Relaxed crystal structures

WMo3Te6Se2 (P-6m2), relaxed in r2SCAN+D4:
{"group": "P-6m2", "cell": {"a": 3.478, "c": 28.066}, "sites": [["W", "1a", 0, 0, 0], ["Mo", "1b", 0, 0, 0.5], ["Mo", "2h", "1/3", "2/3", 0.2437], ["Te", "2g", 0, 0, 0.1789], ["Te", "2g", 0, 0, 0.3084], ["Te", "2h", "1/3", "2/3", 0.4352], ["Se", "2h", "1/3", "2/3", 0.0572]]}

WO3 (I4mm), relaxed in r2SCAN+D4:
{"group": "I4mm", "cell": {"a": 3.686, "c": 9.51}, "sites": [["W", "2a", 0, 0, 0.0493], ["O", "2a", 0, 0, 0.2269], ["O", "4b", 0, 0.5, 0.0029]]}

WO3 (I4mm), relaxed in r2SCAN+rVV10:
{"group": "I4mm", "cell": {"a": 3.684, "c": 9.354}, "sites": [["W", "2a", 0, 0, 0.0477], ["O", "2a", 0, 0, 0.2284], ["O", "4b", 0, 0.5, 0.0004]]}

WO3 (Cmcm), relaxed in r2SCAN+D4:
{"group": "Cmcm", "cell": {"a": 3.753, "b": 14.244, "c": 3.736}, "sites": [["W", "4c", 0, 0.1047, 0.25], ["O", "4c", 0, 0.9317, 0.25], ["O", "4c", 0, 0.5842, 0.25], ["O", "4c", 0, 0.2227, 0.25]]}

WMoO6 (P4mm), relaxed in r2SCAN+D4:
{"group": "P4mm", "cell": {"a": 3.747, "c": 7.947}, "sites": [["W", "1a", 0, 0, 0], ["O", "1a", 0, 0, 0.2174], ["Mo", "1a", 0, 0, 0.5007], ["O", "1a", 0, 0, 0.7167], ["O", "2c", 0.5, 0, 0.9653], ["O", "2c", 0.5, 0, 0.4674]]}

ZnWO2Cl4 (I-4m2), relaxed in r2SCAN+D4:
{"group": "I-4m2", "cell": {"a": 3.764, "c": 24.958}, "sites": [["W", "2a", 0, 0, 0], ["Zn", "2c", 0, 0.5, 0.25], ["O", "4f", 0, 0.5, 0], ["Cl", "4e", 0, 0, 0.0923], ["Cl", "4e", 0, 0, 0.3022]]}

ZnWO2Cl4 (Cm), relaxed in r2SCAN+D4:
{"group": "Im", "cell": {"a": 3.855, "b": 3.743, "c": 24.695, "beta": 89.94}, "sites": [["W", "2a", 0.035, 0, 0], ["O", "2a", 0.4875, 0, 0], ["O", "2a", 0.4829, 0, 0.5001], ["Cl", "2a", 0.9624, 0, 0.0925], ["Cl", "2a", 0.9641, 0, 0.9076], ["Zn", "2a", 0.4638, 0, 0.7488], ["Cl", "2a", 0.9635, 0, 0.3019], ["Cl", "2a", 0.9642, 0, 0.6979]]}

WMo2O9 (Amm2), relaxed in r2SCAN+D4:
{"group": "Amm2", "cell": {"a": 3.724, "b": 3.74, "c": 22.615}, "sites": [["Mo", "2a", 0, 0, 0.0669], ["Mo", "2b", 0.5, 0, 0.9354], ["W", "2a", 0, 0, 0.2522], ["O", "2a", 0, 0, 0.1413], ["O", "2a", 0, 0, 0.5552], ["O", "2b", 0.5, 0, 0.0462], ["O", "2b", 0.5, 0, 0.8624], ["O", "2b", 0.5, 0, 0.4494], ["O", "2a", 0, 0, 0.9606], ["O", "2b", 0.5, 0, 0.235], ["O", "2a", 0, 0, 0.7359], ["O", "2a", 0, 0, 0.3269]]}

ZnW2O5Cl4 (I-4m2), relaxed in r2SCAN+D4:
{"group": "I-4m2", "cell": {"a": 3.777, "c": 32.478}, "sites": [["W", "4e", 0, 0, 0.0584], ["Zn", "2c", 0, 0.5, 0.25], ["O", "2a", 0, 0, 0], ["O", "4f", 0, 0.5, 0.0582], ["O", "4f", 0, 0.5, 0.9419], ["Cl", "4e", 0, 0, 0.1293], ["Cl", "4e", 0, 0, 0.2899]]}

ZnWO2Cl4 (I-4m2), relaxed in optB86b-vdW:
{"group": "I-4m2", "cell": {"a": 3.782, "c": 24.775}, "sites": [["W", "2a", 0, 0, 0], ["Zn", "2c", 0, 0.5, 0.25], ["O", "4f", 0, 0.5, 0], ["Cl", "4e", 0, 0, 0.0934], ["Cl", "4e", 0, 0, 0.3031]]}

ZnWO2Cl4 (Cm), relaxed in optB86b-vdW:
{"group": "Im", "cell": {"a": 3.854, "b": 3.765, "c": 24.553, "beta": 89.96}, "sites": [["W", "2a", 0.035, 0, 0], ["O", "2a", 0.4939, 0, 0], ["O", "2a", 0.4886, 0, 0.5001], ["Cl", "2a", 0.9678, 0, 0.0935], ["Cl", "2a", 0.9689, 0, 0.9065], ["Zn", "2a", 0.4679, 0, 0.7491], ["Cl", "2a", 0.9675, 0, 0.303], ["Cl", "2a", 0.968, 0, 0.6969]]}
